Relaxed structures: Fdd2 Ag2O3(010) on F-43m AlP(100)

3 cells of Ag2O3(010) on 4 of AlP(100), with [103] along [01-1]; the film is strained by +4.3% and +0.6% in the plane and −2.1% along its normal. The learned potential PET-MAD placed the film on the substrate, for up to three pairs of terminations. DFT then relaxed up to 6 Å on each side of the interface, with the rest of the substrate held and the rest of the film rigid, and the same atoms of each slab alone.

The strained slab of Fdd2 Ag2O3(010) alone (42 Ag and 63 O atoms), relaxed in r2SCAN+rVV10:
105
Lattice="0 7.7267 0 -7.7267 0 0 0 0 34.56" pbc="T T F"
O -3.986 3.142 6.845
O -6.552 5.72 6.843
O -1.449 0.583 6.857
Ag -4.019 1.261 7.345
Ag -6.615 3.843 7.352
Ag -1.487 6.429 7.368
O -6.683 1.895 7.602
O -1.515 4.478 7.614
O -4.068 7.038 7.603
Ag -5.931 6.812 8.346
Ag -0.803 1.672 8.355
Ag -3.369 4.237 8.351
O -5.331 4.21 8.946
O -0.173 6.787 8.938
O -2.76 1.651 8.959
O -5.299 0.268 9.913
O -0.147 2.846 9.917
O -2.726 5.418 9.915
Ag -3.298 0.371 10.421
Ag -5.872 2.944 10.418
Ag -0.721 5.518 10.414
O -1.427 0.522 11.01
O -4.003 3.098 11.013
O -6.578 5.675 11.004
Ag -1.239 2.398 11.567
Ag -3.816 4.974 11.567
Ag -6.392 7.55 11.564
O -6.31 1.835 12.03
O -1.159 4.411 12.03
O -3.735 6.987 12.03
O -2.447 1.837 13.113
O -5.023 4.412 13.113
O -7.598 6.988 13.113
Ag -5.077 2.369 13.549
Ag -7.653 4.945 13.549
Ag -2.502 7.521 13.549
O -5.253 0.485 14.152
O -0.102 3.061 14.152
O -2.678 5.636 14.152
Ag -7.135 0.329 14.753
Ag -1.984 2.904 14.753
Ag -4.559 5.48 14.753
O -1.443 0.29 15.191
O -4.018 2.866 15.191
O -6.594 5.441 15.191
O -6.596 1.58 16.265
O -1.445 4.156 16.265
O -4.02 6.731 16.265
Ag -4.563 1.617 16.705
Ag -7.138 4.192 16.705
Ag -1.987 6.768 16.705
O -2.683 1.771 17.31
O -5.259 4.346 17.31
O -0.108 6.922 17.31
Ag -7.657 1.082 17.905
Ag -2.506 3.658 17.905
Ag -5.081 6.233 17.905
O -5.022 0.548 18.343
O -7.598 3.123 18.343
O -2.447 5.699 18.343
O -1.159 0.549 19.426
O -3.735 3.124 19.426
O -6.31 5.7 19.426
Ag -3.79 1.082 19.862
Ag -6.365 3.657 19.862
Ag -1.214 6.233 19.862
O -6.541 1.773 20.464
O -1.39 4.349 20.464
O -3.965 6.924 20.464
Ag -0.696 1.616 21.066
Ag -3.271 4.192 21.066
Ag -5.847 6.768 21.066
O -2.73 1.578 21.504
O -5.306 4.153 21.504
O -0.155 6.729 21.504
O -5.308 0.292 22.578
O -0.157 2.868 22.578
O -2.732 5.443 22.578
Ag -3.285 0.348 23.036
Ag -5.86 2.923 23.036
Ag -0.709 5.499 23.036
O -1.411 0.537 23.622
O -3.987 3.112 23.622
O -6.562 5.688 23.622
Ag -1.243 2.417 24.22
Ag -3.819 4.993 24.22
Ag -6.394 7.569 24.22
O -6.309 1.855 24.696
O -1.158 4.43 24.696
O -3.733 7.006 24.696
O -2.506 1.905 25.701
O -5.081 4.481 25.701
O -7.657 7.056 25.701
Ag -5.1 2.492 26.251
Ag -7.676 5.068 26.251
Ag -2.525 7.643 26.251
O -5.355 0.645 27.042
O -0.204 3.221 27.042
O -2.779 5.796 27.042
Ag -7.318 0.658 27.277
Ag -2.167 3.234 27.277
Ag -4.743 5.809 27.277
O -1.474 0.575 27.776
O -4.05 3.151 27.776
O -6.625 5.726 27.776

The interface (42 Ag, 28 Al, 63 O and 28 P atoms), relaxed in r2SCAN+rVV10:
161
Lattice="0 7.7267 0 -7.7267 0 0 0 0 53.76" pbc="T T F"
P -1.931 0.253 7.065
Al -5.791 1.935 7.093
P -1.929 3.616 7.065
P -5.794 4.116 7.065
Al -1.928 5.798 7.093
P -5.792 7.479 7.065
Al -7.725 0 8.473
Al -3.862 3.863 8.473
Al 0 3.86 8.475
Al -3.864 7.724 8.475
P -7.709 1.929 9.866
P -3.88 1.931 9.863
P -3.846 5.792 9.866
P -0.017 5.794 9.863
Al -5.792 1.932 11.24
Al -1.932 1.931 11.215
Al -5.795 5.794 11.215
Al -1.929 5.796 11.24
P -5.795 0 12.592
P -1.932 0 12.592
P -5.795 3.863 12.592
P -1.932 3.863 12.592
Al -3.863 0 13.958
Al 0 0 13.958
Al -3.863 3.863 13.958
Al 0 3.863 13.958
P -3.863 1.932 15.324
P 0 1.932 15.324
P -3.863 5.795 15.324
P 0 5.795 15.324
Al -5.795 1.932 16.69
Al -1.932 1.932 16.69
Al -5.795 5.795 16.69
Al -1.932 5.795 16.69
P -5.795 0 18.056
P -1.932 0 18.056
P -5.795 3.863 18.056
P -1.932 3.863 18.056
Al -0.017 0.142 19.361
Al -0.012 3.793 19.365
Al -3.843 0.024 19.483
Al -3.838 3.836 19.498
P -7.703 5.838 20.507
P -0.288 1.973 20.792
P -3.769 5.807 20.927
P -3.853 1.915 20.967
Al -6.01 1.863 21.948
Al -5.901 5.844 21.967
Al -1.652 5.793 22.116
Al -2.312 1.773 22.905
P -6.524 3.869 23.17
P -6.406 7.716 23.338
P -1.109 3.815 23.377
P -0.971 7.58 23.649
O -3.508 1.542 24.208
O -6.123 4.167 24.688
Al -4.703 0.54 24.891
O -1.173 4.069 24.973
O -1.244 7.205 25.114
Al -7.381 3.943 25.925
O -4.639 7.223 26.227
O -7.223 2.229 26.356
Ag -2.198 2.393 26.531
Ag -4.556 5.064 26.658
Ag -7.5 7.59 26.793
O -7.323 5.174 27.16
O -4.689 3.038 27.605
O -2.17 0.424 27.668
Ag -1.689 5.29 27.765
Ag -4.135 0.285 28.046
Ag -6.63 2.749 28.219
O -6.092 0.07 28.693
O -0.875 2.61 28.863
O -3.558 5.203 28.892
Ag -6.304 5.75 29.219
Ag -1.146 0.664 29.389
Ag -3.673 3.249 29.35
O -3.861 1.267 29.796
O -6.41 3.785 29.948
O -1.301 6.479 29.888
Ag -5.753 1.041 30.581
Ag -0.593 3.669 30.607
Ag -3.169 6.255 30.58
O -0.04 1.026 31.027
O -2.615 3.602 31.027
O -5.191 6.177 31.027
O -5.192 2.314 32.11
O -0.041 4.889 32.11
O -2.616 7.465 32.11
Ag -3.149 2.369 32.546
Ag -5.724 4.944 32.546
Ag -0.573 7.52 32.546
O -1.265 2.545 33.149
O -3.84 5.12 33.149
O -6.416 7.696 33.149
Ag -6.259 1.851 33.75
Ag -1.108 4.426 33.75
Ag -3.684 7.002 33.75
O -3.645 1.31 34.188
O -6.221 3.885 34.188
O -1.07 6.461 34.188
O -7.511 1.312 35.262
O -2.36 3.887 35.262
O -4.935 6.463 35.262
Ag -2.397 1.854 35.702
Ag -4.972 4.43 35.702
Ag -7.548 7.005 35.702
O -5.126 2.55 36.307
O -7.701 5.126 36.307
O -2.55 7.701 36.307
Ag -7.013 2.373 36.902
Ag -1.862 4.948 36.902
Ag -4.437 7.524 36.902
O -1.327 2.314 37.34
O -3.903 4.889 37.34
O -6.478 7.465 37.34
O -3.904 1.026 38.423
O -6.48 3.602 38.423
O -1.328 6.177 38.423
Ag -1.861 1.081 38.859
Ag -4.437 3.657 38.859
Ag -7.012 6.232 38.859
O -7.704 1.257 39.462
O -2.553 3.832 39.462
O -5.128 6.408 39.462
Ag -4.972 0.563 40.063
Ag -7.547 3.138 40.063
Ag -2.396 5.714 40.063
O -2.357 0.022 40.501
O -4.933 2.597 40.501
O -7.509 5.173 40.501
O -6.223 0.024 41.575
O -1.072 2.599 41.575
O -3.647 5.175 41.575
Ag -1.127 0.576 42.033
Ag -3.703 3.152 42.033
Ag -6.279 5.727 42.033
O -3.892 1.278 42.619
O -6.468 3.854 42.619
O -1.317 6.429 42.619
Ag -5.773 1.11 43.217
Ag -0.622 3.686 43.217
Ag -3.197 6.261 43.217
O -0.059 1.025 43.694
O -2.635 3.6 43.694
O -5.21 6.176 43.694
O -5.26 2.372 44.698
O -0.109 4.948 44.698
O -2.685 7.524 44.698
Ag -3.272 2.392 45.248
Ag -5.847 4.967 45.248
Ag -0.696 7.543 45.248
O -6.576 0.071 46.04
O -1.425 2.646 46.04
O -4 5.222 46.04
Ag -6.589 2.034 46.274
Ag -1.438 4.61 46.274
Ag -4.013 7.185 46.274
O -3.93 1.341 46.773
O -6.506 3.917 46.773
O -1.355 6.492 46.773
